Relaxed crystal structures

TiSnO4 (P21212), relaxed in r2SCAN:
{"group": "P2_12_12", "cell": {"a": 5.049, "b": 4.653, "c": 5.639}, "sites": [["Ti", "2a", 0, 0, 0.9291], ["Sn", "2b", 0, 0.5, 0.4165], ["O", "4c", 0.1772, 0.2668, 0.1291], ["O", "4c", 0.3352, 0.7244, 0.3507]]}

TiSnO4 (P2/c), relaxed in PBEsol:
{"group": "P2/c", "cell": {"a": 4.642, "b": 5.631, "c": 5.059, "beta": 90.98}, "sites": [["Ti", "2e", 0, 0.1602, 0.25], ["Sn", "2f", 0.5, 0.6724, 0.25], ["O", "4g", 0.2208, 0.1057, 0.9318], ["O", "4g", 0.2631, 0.3814, 0.4068]]}
